Relaxed point defects in PrMnSi2 (Cmcm)

Each is one defect in a periodic cell, named by the atoms that it adds and removes. Nearby atoms may have rearranged, and its site needn't be the most stable one. Unless it was free, the lattice is the bulk crystal's, which may come from another functional.

One interstitial N atom (Mn12NPr12Si24, net moment 0.4 μB), relaxed in r2SCAN with the lattice free:
49
Lattice="8.3446 -0.0064 -4.0839 -2.0777 -8.9505 -4.0811 -6.2662 8.9599 -4.0853" pbc="T T T"
Pr 0.09 1.788 -11.15
Si 4.195 -5.898 -9.203
Mn 2.105 -4.532 -9.204
Pr -0.078 -1.869 -9.182
Si 2.124 0.14 -9.2
Si -2.075 0.618 -9.183
N 1.961 1.799 -9.184
Si -2.075 3.069 -9.181
Si 2.11 3.507 -9.211
Mn -0.059 4.559 -9.199
Pr 2.095 -7.176 -7.151
Si -2.13 -3.121 -7.153
Si -6.29 -0.725 -7.241
Si -2.113 -0.635 -7.155
Pr 0.082 1.783 -7.242
Pr 4.08 1.786 -7.24
Mn -2.129 4.491 -7.162
Si -0.066 5.895 -7.152
Si -0.016 8.353 -7.158
Mn -0.054 -4.504 -7.146
Mn 4.144 -4.507 -7.147
Si 2.047 -3.164 -7.139
Si 2.051 -0.749 -7.075
Pr -4.251 1.787 -7.1
Mn 2.007 4.583 -7.09
Si -0.013 -8.336 -5.126
Si 0.014 -5.877 -5.091
Mn -2.071 -4.513 -5.107
Mn 2.109 -4.518 -5.092
Pr -4.16 -1.892 -5.121
Pr -0.047 -1.792 -5.109
Pr 4.141 -1.787 -5.106
Si -2.134 0.618 -5.136
Si 2.066 0.623 -5.119
Si 6.233 0.615 -5.122
Si -2.082 3.065 -5.145
Si 2.087 3.087 -5.144
Mn -4.074 4.536 -5.144
Mn -0.004 4.451 -5.131
Pr -2.114 7.163 -5.127
Mn -0.051 -4.362 -3.16
Si -2.135 -3.076 -3.086
Si 2.057 -3.078 -3.082
Si -2.13 -0.604 -3.086
Si 2.069 -0.619 -3.086
Pr -0.012 1.772 -3.088
Mn -2.128 4.45 -3.092
Si -4.215 5.819 -3.093
Pr -0.051 -1.788 -1.056
